Relaxed structures: Cmcm FeAl6(100) on Fm-3m TiC(100)

2 cells of FeAl6(100) on 12 of TiC(100), with [001] along [010]; the film is strained by +1.6% and −0.2% in the plane and −0.1% along its normal. The learned potential PET-MAD placed the film on the substrate, for up to three pairs of terminations. DFT then relaxed up to 6 Å on each side of the interface, with the rest of the substrate held and the rest of the film rigid, and the same atoms of each slab alone.

The interface (96 Al, 72 C, 16 Fe and 72 Ti atoms), relaxed in r2SCAN+rVV10:
256
Lattice="-6.1178 6.1178 0 -9.1767 -9.1767 0 0 0 40.32" pbc="T T F"
C -9.178 -6.118 7.036
C -6.119 -6.118 7.036
C -12.236 -3.059 7.036
C -9.178 -3.059 7.036
C -6.119 -3.059 7.036
C -3.06 -3.059 7.036
C -9.178 0 7.036
C -6.119 0 7.036
C -3.06 0 7.036
C -0.001 0 7.036
C -6.119 3.059 7.036
C -3.06 3.059 7.036
Ti -7.649 -7.647 7.136
Ti -10.708 -4.588 7.136
Ti -7.649 -4.588 7.136
Ti -4.59 -4.588 7.136
Ti -10.708 -1.529 7.136
Ti -7.649 -1.529 7.136
Ti -4.59 -1.529 7.136
Ti -1.531 -1.529 7.136
Ti -7.649 1.53 7.136
Ti -4.59 1.53 7.136
Ti -1.531 1.53 7.136
Ti -4.59 4.589 7.136
C -7.649 -7.648 9.209
Ti -9.178 -6.116 9.225
Ti -6.119 -6.116 9.225
C -10.708 -4.589 9.209
C -7.649 -4.589 9.209
C -4.59 -4.589 9.209
Ti -12.237 -3.057 9.225
Ti -9.178 -3.057 9.225
Ti -6.119 -3.057 9.225
Ti -3.06 -3.057 9.225
C -10.708 -1.53 9.209
C -7.649 -1.53 9.209
C -4.59 -1.53 9.209
C -1.531 -1.53 9.209
Ti -9.178 0.002 9.225
Ti -6.119 0.002 9.225
Ti -3.06 0.002 9.225
Ti -0.001 0.002 9.225
C -7.649 1.529 9.209
C -4.59 1.529 9.209
C -1.531 1.529 9.209
Ti -6.119 3.061 9.225
Ti -3.06 3.061 9.225
C -4.59 4.588 9.209
Ti -7.648 -7.645 11.37
C -9.177 -6.119 11.362
C -6.118 -6.119 11.362
Ti -10.707 -4.586 11.37
Ti -7.648 -4.586 11.37
Ti -4.589 -4.586 11.37
C -12.236 -3.06 11.362
C -9.177 -3.06 11.362
C -6.118 -3.06 11.362
C -3.059 -3.06 11.362
Ti -10.707 -1.527 11.37
Ti -7.648 -1.527 11.37
Ti -4.589 -1.527 11.37
Ti -1.53 -1.527 11.37
C -9.177 -0.001 11.362
C -6.118 -0.001 11.362
C -3.059 -0.001 11.362
C 0 -0.001 11.362
Ti -7.648 1.532 11.37
Ti -4.589 1.532 11.37
Ti -1.53 1.532 11.37
C -6.118 3.058 11.362
C -3.059 3.058 11.362
Ti -4.589 4.591 11.37
C -7.651 -7.643 13.535
Ti -9.179 -6.114 13.515
C -13.773 -4.577 13.529
C -10.712 -4.58 13.529
C -7.641 -4.595 13.529
Ti -12.239 -3.054 13.519
Ti -9.174 -3.061 13.516
Ti -6.11 -3.067 13.519
C -10.702 -1.532 13.536
C -7.637 -1.537 13.531
C -4.586 -1.533 13.536
C -1.538 -1.524 13.529
Ti -12.231 -0.004 13.52
Ti -9.169 -0.007 13.519
Ti -6.113 -0.004 13.52
Ti -3.064 0.004 13.519
Ti -0.008 0.008 13.517
C -10.698 1.52 13.531
C -7.64 1.524 13.529
C -4.592 1.534 13.535
C -1.54 1.538 13.529
Ti -9.174 3.056 13.516
Ti -6.122 3.061 13.515
Ti -3.067 3.067 13.517
Ti -7.657 -7.64 15.661
C -12.256 -6.093 15.693
C -9.185 -6.107 15.687
Ti -13.789 -4.561 15.652
Ti -10.717 -4.574 15.651
Ti -7.634 -4.602 15.653
C -9.167 -3.069 15.69
C -6.096 -3.084 15.697
C -12.246 -3.043 15.722
Ti -7.619 -1.554 15.655
Ti -10.693 -1.536 15.662
Ti -4.582 -1.542 15.662
Ti -1.544 -1.518 15.651
C -12.223 -0.015 15.723
C -9.152 -0.021 15.697
C -6.102 -0.012 15.723
C -3.074 0.011 15.721
C -0.024 0.021 15.693
Ti -10.681 1.501 15.655
Ti -7.633 1.517 15.653
Ti -4.595 1.54 15.661
Ti -1.557 1.554 15.652
C -9.166 3.05 15.69
C -6.128 3.068 15.687
Ti -9.191 -6.085 17.73
Ti -12.272 -6.047 17.746
Ti -9.161 -3.092 17.734
Ti -0.071 0.037 17.746
Ti -9.143 3.043 17.734
Ti -6.15 3.074 17.73
C -13.82 -4.527 17.848
Ti -6.079 -3.132 17.753
Ti -12.255 -3.032 17.787
Ti -12.213 -0.027 17.791
Ti -9.103 -0.039 17.753
Ti -6.09 -0.022 17.791
Ti -3.085 0.02 17.788
C -1.59 1.585 17.848
C -7.684 -7.628 17.897
C -7.621 -4.629 17.868
C -10.73 -4.55 17.871
C -10.667 -1.552 17.905
C -7.584 -1.587 17.86
C -4.566 -1.568 17.904
C -1.567 -1.504 17.872
C -10.647 1.467 17.86
C -7.606 1.504 17.867
C -4.607 1.567 17.897
Al -10.915 -7.277 19.818
Al -7.441 -1.93 19.838
Al -10.305 1.325 19.837
Al -4.958 4.798 19.818
Al -8.143 -7.603 19.877
Al -10.566 -4.58 19.924
Al -7.798 -4.606 19.915
Al -4.545 -2.011 19.893
Al -10.223 -1.572 19.893
Al -7.629 1.682 19.915
Al -4.632 2.027 19.877
Al -7.654 4.45 19.924
Al -12.28 -0.142 21.126
Al -5.974 0.046 21.125
Fe -12.566 -5.394 21.205
Fe -5.776 -3.814 21.212
Al -12.224 -2.931 21.164
Fe -8.42 -0.34 21.212
Al -3.185 -0.01 21.165
Fe -0.721 0.333 21.206
Al -11.204 -6.921 22.37
Al -6.957 -2.152 22.394
Al -10.081 0.842 22.393
Al -5.312 5.089 22.371
Al -8.502 -7.263 22.487
Al -4.067 -2.506 22.463
Al -9.727 -2.047 22.464
Al -4.969 2.387 22.488
Al -9.211 -4.684 23.363
Al -6.449 -4.722 23.411
Al -11.959 -4.448 23.421
Al -1.668 -0.273 23.422
Al -7.512 0.334 23.41
Al -7.549 3.097 23.362
Al -12.156 -1.5 23.496
Al -4.617 -0.078 23.496
Al -10.112 -6.913 24.806
Fe -7.786 -6.356 24.817
Fe -10.476 -2.913 24.799
Al -14.33 -2.64 24.762
Al -8.13 -2.413 24.781
Al -5.583 -2.254 24.79
Fe -3.202 -1.757 24.8
Al -9.981 -0.532 24.791
Fe -5.878 1.671 24.816
Al -9.818 2.015 24.781
Al -3.475 2.095 24.761
Al -5.318 3.997 24.806
Al -6.263 -4.833 26.122
Al -9.126 -4.638 26.088
Al -11.991 -4.439 26.122
Al -12.182 -1.582 26.087
Al -1.675 -0.245 26.122
Al -4.537 -0.05 26.088
Al -7.403 0.15 26.122
Al -7.594 3.007 26.087
Al -8.554 -7.13 27.127
Al -3.965 -2.541 27.127
Al -9.69 -2.148 27.127
Al -5.101 2.44 27.127
Al -11.414 -6.927 27.161
Al -6.825 -2.338 27.161
Al -9.893 0.713 27.163
Al -5.304 5.301 27.163
Fe -12.756 -5.216 28.464
Al -10.4 -4.723 28.464
Al -7.845 -4.543 28.462
Fe -5.491 -4.061 28.463
Al -12.274 -2.854 28.465
Fe -8.168 -0.628 28.464
Al -12.099 -0.306 28.465
Al -5.811 -0.135 28.464
Al -3.257 0.046 28.462
Fe -0.903 0.527 28.463
Al -7.686 1.734 28.465
Al -7.51 4.282 28.465
Al -8.604 -7.159 29.845
Al -14.476 -3.869 29.804
Al -4.016 -2.571 29.845
Al -6.84 -2.346 29.805
Al -9.665 -2.1 29.847
Al -9.888 0.719 29.804
Al -2.252 2.243 29.805
Al -5.077 2.488 29.847
Al -6.305 -4.877 30.72
Al -11.946 -4.402 30.724
Al -1.716 -0.289 30.72
Al -7.357 0.186 30.724
Al -9.122 -4.623 30.829
Al -12.194 -1.584 30.831
Al -4.534 -0.035 30.829
Al -7.605 3.005 30.831
Fe -7.817 -6.378 32.053
Fe -10.44 -2.889 32.061
Fe -3.228 -1.79 32.053
Fe -5.852 1.7 32.061
Al -10.158 -6.903 32.389
Al -14.458 -2.598 32.392
Al -8.108 -2.352 32.398
Al -5.569 -2.315 32.389
Al -9.93 -0.545 32.395
Al -9.87 1.991 32.392
Al -3.519 2.237 32.398
Al -5.341 4.043 32.395
Al -6.297 -4.891 33.311
Al -11.961 -4.384 33.317
Al -1.708 -0.302 33.311
Al -7.372 0.205 33.317
Al -9.126 -4.631 33.376
Al -12.192 -1.576 33.385
Al -4.537 -0.043 33.376
Al -7.604 3.012 33.385

The strained slab of Cmcm FeAl6(100) alone (96 Al and 16 Fe atoms), relaxed in r2SCAN+rVV10:
112
Lattice="-6.1178 6.1178 0 -9.1767 -9.1767 0 0 0 26.88" pbc="T T F"
Al -14.524 -3.693 6.723
Al -7.041 -2.308 6.726
Al -9.921 0.929 6.725
Al -2.418 2.296 6.723
Al -8.788 -7.002 6.753
Al -4.229 -2.388 6.758
Al -9.843 -1.88 6.758
Al -5.227 2.678 6.753
Al -12.278 -0.196 7.344
Al -5.914 0.05 7.346
Al -10.501 -4.513 7.374
Al -7.714 4.39 7.374
Al -7.977 -4.55 7.817
Al -12.302 -2.716 7.816
Al -3.394 0.071 7.815
Al -7.68 1.867 7.817
Fe -12.793 -5.086 7.971
Fe -5.617 -4.021 7.971
Fe -8.207 -0.494 7.971
Fe -1.025 0.565 7.971
Al -11.316 -6.716 9.235
Al -6.725 -2.126 9.232
Al -10.102 0.615 9.232
Al -5.511 5.206 9.235
Al -8.539 -7.231 9.328
Al -3.949 -2.644 9.327
Al -9.584 -2.16 9.326
Al -4.997 2.43 9.328
Al -6.458 -4.753 10.175
Al -9.309 -4.726 10.231
Al -12.062 -4.238 10.174
Al -12.09 -1.39 10.23
Al -1.873 -0.166 10.174
Al -4.72 -0.137 10.229
Al -7.475 0.348 10.175
Al -7.502 3.199 10.231
Al -10.11 -6.931 11.611
Fe -7.772 -6.34 11.606
Fe -10.476 -2.925 11.605
Al -14.307 -2.612 11.562
Al -8.085 -2.51 11.561
Al -5.521 -2.343 11.61
Fe -3.185 -1.752 11.606
Al -9.885 -0.589 11.611
Fe -5.888 1.663 11.605
Al -9.719 1.976 11.561
Al -3.497 2.078 11.561
Al -5.296 4 11.611
Al -6.248 -4.843 12.914
Al -9.111 -4.647 12.881
Al -11.977 -4.448 12.915
Al -12.168 -1.591 12.88
Al -1.66 -0.254 12.914
Al -4.523 -0.059 12.881
Al -7.388 0.14 12.915
Al -7.579 2.998 12.88
Al -8.539 -7.139 13.92
Al -3.95 -2.55 13.92
Al -9.675 -2.158 13.92
Al -5.087 2.431 13.92
Al -11.399 -6.936 13.954
Al -14.466 -3.885 13.956
Al -6.811 -2.348 13.954
Al -9.878 0.703 13.956
Fe -12.741 -5.226 15.257
Al -10.385 -4.732 15.257
Al -7.831 -4.552 15.255
Fe -5.476 -4.07 15.256
Al -12.259 -2.864 15.257
Fe -8.153 -0.637 15.257
Al -12.084 -0.315 15.258
Al -5.796 -0.144 15.257
Al -3.242 0.036 15.255
Fe -0.888 0.518 15.256
Al -7.671 1.725 15.257
Al -7.496 4.273 15.258
Al -8.589 -7.169 16.638
Al -14.461 -3.878 16.597
Al -4.001 -2.58 16.638
Al -6.825 -2.355 16.598
Al -9.65 -2.109 16.64
Al -9.873 0.71 16.597
Al -2.237 2.233 16.598
Al -5.062 2.479 16.64
Al -6.29 -4.887 17.512
Al -11.931 -4.412 17.516
Al -1.702 -0.298 17.512
Al -7.343 0.177 17.516
Al -9.107 -4.633 17.622
Al -12.179 -1.593 17.624
Al -4.519 -0.044 17.622
Al -7.591 2.995 17.624
Fe -7.802 -6.388 18.846
Fe -3.213 -1.799 18.846
Fe -10.426 -2.898 18.854
Fe -5.837 1.69 18.854
Al -10.143 -6.912 19.182
Al -14.443 -2.607 19.184
Al -8.093 -2.361 19.191
Al -5.555 -2.324 19.182
Al -9.915 -0.554 19.188
Al -9.855 1.981 19.184
Al -3.505 2.227 19.191
Al -5.327 4.034 19.188
Al -6.282 -4.9 20.104
Al -11.946 -4.393 20.11
Al -1.694 -0.312 20.104
Al -7.358 0.195 20.11
Al -9.111 -4.641 20.169
Al -12.177 -1.586 20.178
Al -4.522 -0.052 20.169
Al -7.589 3.003 20.178
